Relaxed crystal structures

Zr8C2O (C2/m), relaxed in r2SCAN:
{"group": "C2/m", "cell": {"a": 10.444, "b": 7.742, "c": 4.939, "beta": 90.83}, "sites": [["Zr", "4i", 0.1753, 0, 0.7391], ["Zr", "4i", 0.3918, 0, 0.2471], ["Zr", "8j", 0.1038, 0.2113, 0.2408], ["C", "4i", 0.3864, 0, 0.7444], ["O", "2a", 0, 0, 0]]}

Zr8C3O2 (C2/m), relaxed in r2SCAN:
{"group": "C2/m", "cell": {"a": 10.726, "b": 6.588, "c": 5.671, "beta": 91.16}, "sites": [["Zr", "4i", 0.1186, 0, 0.6732], ["Zr", "4i", 0.3815, 0, 0.3308], ["Zr", "8j", 0.1249, 0.2435, 0.174], ["C", "2a", 0, 0, 0], ["C", "4h", 0, 0.2488, 0.5], ["O", "4i", 0.2604, 0, 0.999]]}

Zr6C3O2 (C2/m), relaxed in r2SCAN:
{"group": "C2/m", "cell": {"a": 5.715, "b": 9.884, "c": 5.693, "beta": 109.53}, "sites": [["Zr", "4i", 0.2482, 0, 0.7676], ["Zr", "8j", 0.2426, 0.1708, 0.2394], ["C", "2a", 0, 0, 0], ["C", "4g", 0, 0.3332, 0], ["O", "4h", 0, 0.1653, 0.5]]}

Zr6CO (R32), relaxed in r2SCAN:
{"group": "R32", "cell": {"a": 5.693, "c": 31.79}, "sites": [["Zr", "9d", 0.3444, 0, 0], ["Zr", "9e", 0.3447, 0, 0.5], ["Zr", "18f", 0.003, 0.6547, 0.4172], ["C", "6c", 0, 0, 0.2908], ["O", "6c", 0, 0, 0.126]]}
